Relaxed structures: P42/mnm GeO2(100) on Pbcn AlTaO4(001)

4 cells of GeO2(100) on 1 of AlTaO4(001), with [010] along [100]; the film is strained by +1.4% and −2.1% in the plane and +0.3% along its normal. The learned potential PET-MAD placed the film on the substrate, for up to three pairs of terminations. DFT then relaxed up to 6 Å on each side of the interface, with the rest of the substrate held and the rest of the film rigid, and the same atoms of each slab alone.

The interface (16 Al, 32 Ge, 128 O and 16 Ta atoms), relaxed in r2SCAN+rVV10:
192
Lattice="4.4625 0 0 0 11.259 0 0 0 50.4" pbc="T T F"
O 1.744 3.396 6.975
O 0.492 9.025 6.976
O 1.119 0.545 7.113
O 1.109 6.174 7.114
Al 2.145 4.87 7.925
Al 0.086 10.501 7.923
Ta 2.061 1.855 7.992
Ta 0.169 7.485 7.992
O 3.493 0.641 8.602
O 3.2 6.27 8.602
O 3.365 3.549 8.767
O 3.328 9.179 8.764
O 1.022 2.076 9.537
O 1.209 4.95 9.509
O 1.209 7.707 9.537
O 1.023 10.581 9.507
Al 4.437 0.712 10.289
Ta 4.416 3.757 10.338
Al 2.254 6.342 10.289
Ta 2.278 9.386 10.337
O 3.459 2.095 11.097
O 3.277 5.021 11.148
O 3.236 7.724 11.096
O 3.417 10.649 11.147
O 1.04 0.651 11.865
O 1.25 3.51 11.898
O 1.191 6.28 11.866
O 0.983 9.14 11.898
Ta 2.231 1.894 12.698
Al 2.231 4.899 12.698
Ta 0 7.524 12.698
Al 0 10.529 12.698
O 3.424 0.643 13.522
O 3.242 3.522 13.498
O 3.27 6.272 13.522
O 3.452 9.151 13.498
O 1.193 4.987 14.248
O 1.039 10.616 14.248
O 1.01 2.108 14.273
O 1.221 7.738 14.273
Al 0 0.73 15.073
Ta 0 3.735 15.073
Al 2.231 6.36 15.073
Ta 2.231 9.365 15.073
O 3.452 2.108 15.873
O 3.27 4.987 15.897
O 3.242 7.738 15.873
O 3.424 10.616 15.897
O 1.039 0.643 16.623
O 1.221 3.522 16.647
O 1.193 6.272 16.623
O 1.01 9.151 16.647
Ta 2.231 1.894 17.447
Al 2.231 4.899 17.447
Ta 0 7.524 17.447
Al 0 10.529 17.447
O 3.242 3.522 18.247
O 3.452 9.151 18.247
O 3.424 0.643 18.271
O 3.27 6.272 18.271
O 1.01 2.108 19.021
O 1.193 4.987 18.997
O 1.221 7.738 19.021
O 1.039 10.616 18.997
Al 0 0.73 19.821
Ta 0 3.735 19.821
Al 2.231 6.36 19.821
Ta 2.231 9.365 19.821
O 3.449 2.106 20.643
O 3.245 7.734 20.606
O 3.425 10.617 20.647
O 3.274 4.988 20.65
O 1.039 0.646 21.381
O 1.21 3.519 21.403
O 1.199 6.254 21.357
O 1.031 9.156 21.401
Ta 2.226 1.879 22.242
Al 2.218 4.883 22.201
Ta 0.008 7.485 22.156
Al 0.017 10.569 22.203
O 3.474 9.155 22.91
O 3.232 3.529 23.002
O 3.26 6.283 23.015
O 3.398 0.638 23.074
O 1.166 7.746 23.732
O 0.997 2.098 23.806
O 1.19 4.991 23.761
O 0.958 10.614 23.805
Ta 2.281 9.345 24.383
Ta 4.428 3.717 24.566
Al 2.219 6.355 24.569
Al 4.456 0.691 24.768
O 3.304 4.99 25.438
O 3.107 7.794 25.362
O 3.296 10.626 25.447
O 3.49 2.155 25.462
O 1.249 3.579 26.145
O 1.232 0.756 26.165
O 1.289 6.342 26.174
O 1.27 9.247 26.188
Ge 2.205 2.155 26.884
Ge 2.16 4.978 27.049
Ge 2.15 7.794 27.023
Ge 2.148 10.639 27.051
O 3.075 0.774 27.81
O 3.073 3.564 27.792
O 3.088 6.392 27.845
O 3.082 9.209 27.836
O 0.841 2.174 28.351
O 0.833 4.977 28.378
O 0.832 7.797 28.376
O 0.83 10.617 28.389
Ge 4.422 0.778 29.199
Ge 4.421 3.562 29.198
Ge 4.408 6.389 29.213
Ge 4.402 9.208 29.212
O 3.542 2.171 30.056
O 3.54 4.973 30.052
O 3.545 7.798 30.071
O 3.536 10.624 30.054
O 1.321 0.764 30.549
O 1.322 3.574 30.548
O 1.324 6.388 30.543
O 1.321 9.204 30.546
Ge 2.175 2.167 31.411
Ge 2.175 4.982 31.411
Ge 2.175 7.797 31.411
Ge 2.175 10.611 31.411
O 3.02 0.763 32.288
O 3.02 3.578 32.288
O 3.02 6.393 32.288
O 3.02 9.207 32.288
O 0.787 2.171 32.741
O 0.787 4.986 32.741
O 0.787 7.801 32.741
O 0.787 10.616 32.741
Ge 4.406 0.76 33.618
Ge 4.406 3.574 33.618
Ge 4.406 6.389 33.618
Ge 4.406 9.204 33.618
O 3.562 2.164 34.495
O 3.562 4.979 34.495
O 3.562 7.794 34.495
O 3.562 10.609 34.495
O 1.33 0.757 34.949
O 1.33 3.572 34.949
O 1.33 6.387 34.949
O 1.33 9.202 34.949
Ge 2.175 2.167 35.825
Ge 2.175 4.982 35.825
Ge 2.175 7.797 35.825
Ge 2.175 10.611 35.825
O 3.02 0.763 36.703
O 3.02 3.578 36.703
O 3.02 6.393 36.703
O 3.02 9.207 36.703
O 0.787 2.171 37.156
O 0.787 4.986 37.156
O 0.787 7.801 37.156
O 0.787 10.616 37.156
Ge 4.406 0.76 38.032
Ge 4.406 3.574 38.032
Ge 4.406 6.389 38.032
Ge 4.406 9.204 38.032
O 3.557 2.168 38.9
O 3.557 4.982 38.9
O 3.557 7.797 38.9
O 3.557 10.612 38.9
O 1.326 0.761 39.381
O 1.326 3.575 39.381
O 1.326 6.39 39.381
O 1.326 9.205 39.381
Ge 2.178 2.167 40.243
Ge 2.178 4.982 40.243
Ge 2.178 7.797 40.243
Ge 2.178 10.611 40.243
O 3.099 0.76 41.07
O 3.099 3.575 41.07
O 3.099 6.39 41.07
O 3.099 9.204 41.07
O 0.949 2.168 41.659
O 0.949 4.983 41.659
O 0.949 7.798 41.659
O 0.949 10.612 41.659
Ge 4.336 0.759 42.437
Ge 4.336 3.574 42.437
Ge 4.336 6.389 42.437
Ge 4.336 9.203 42.437
O 3.817 2.167 43.425
O 3.817 4.982 43.425
O 3.817 7.796 43.425
O 3.817 10.611 43.425

The strained slab of P42/mnm GeO2(100) alone (32 Ge and 64 O atoms), relaxed in r2SCAN+rVV10:
96
Lattice="4.4625 0 0 0 11.259 0 0 0 30.72" pbc="T T F"
O 1.582 0.759 6.667
O 1.581 3.573 6.668
O 1.58 6.388 6.668
O 1.581 9.204 6.668
Ge 2.107 10.61 7.65
Ge 2.107 2.167 7.65
Ge 2.106 4.981 7.65
Ge 2.106 7.796 7.65
O 3.184 0.759 8.428
O 3.183 3.574 8.43
O 3.182 6.39 8.429
O 3.183 9.203 8.429
O 0.873 2.167 9.017
O 0.874 4.98 9.018
O 0.872 7.795 9.017
O 0.872 10.61 9.017
Ge 4.414 0.759 9.841
Ge 4.414 3.574 9.841
Ge 4.414 6.388 9.841
Ge 4.414 9.202 9.841
O 3.56 2.167 10.704
O 3.561 4.981 10.707
O 3.561 7.795 10.706
O 3.562 10.61 10.706
O 1.328 0.758 11.186
O 1.33 3.574 11.185
O 1.328 6.388 11.187
O 1.328 9.202 11.186
Ge 2.181 2.165 12.049
Ge 2.181 4.98 12.049
Ge 2.181 7.795 12.049
Ge 2.181 10.61 12.049
O 3.026 0.761 12.927
O 3.026 3.576 12.927
O 3.026 6.391 12.927
O 3.026 9.206 12.927
O 0.794 2.169 13.38
O 0.794 4.984 13.38
O 0.794 7.799 13.38
O 0.794 10.614 13.38
Ge 4.412 0.758 14.257
Ge 4.412 3.572 14.257
Ge 4.412 6.387 14.257
Ge 4.412 9.202 14.257
O 3.568 2.162 15.133
O 3.568 4.977 15.133
O 3.568 7.792 15.133
O 3.568 10.607 15.133
O 1.336 0.755 15.587
O 1.336 3.57 15.587
O 1.336 6.385 15.587
O 1.336 9.2 15.587
Ge 2.181 2.165 16.463
Ge 2.181 4.98 16.463
Ge 2.181 7.795 16.463
Ge 2.181 10.61 16.463
O 3.026 0.761 17.341
O 3.026 3.576 17.341
O 3.026 6.391 17.341
O 3.026 9.206 17.341
O 0.794 2.169 17.794
O 0.794 4.984 17.794
O 0.794 7.799 17.794
O 0.794 10.614 17.794
Ge 4.412 0.758 18.671
Ge 4.412 3.572 18.671
Ge 4.412 6.387 18.671
Ge 4.412 9.202 18.671
O 3.563 2.166 19.538
O 3.563 4.98 19.538
O 3.563 7.795 19.538
O 3.563 10.61 19.538
O 1.332 0.759 20.019
O 1.332 3.573 20.019
O 1.332 6.388 20.019
O 1.332 9.203 20.019
Ge 2.184 2.165 20.881
Ge 2.184 4.98 20.881
Ge 2.184 7.795 20.881
Ge 2.184 10.609 20.881
O 3.105 0.758 21.708
O 3.105 3.573 21.708
O 3.105 6.388 21.708
O 3.105 9.203 21.708
O 0.955 2.166 22.297
O 0.955 4.981 22.297
O 0.955 7.796 22.297
O 0.955 10.61 22.297
Ge 4.342 0.757 23.076
Ge 4.342 3.572 23.076
Ge 4.342 6.387 23.076
Ge 4.342 9.201 23.076
O 3.824 2.165 24.063
O 3.824 4.98 24.063
O 3.824 7.794 24.063
O 3.824 10.609 24.063
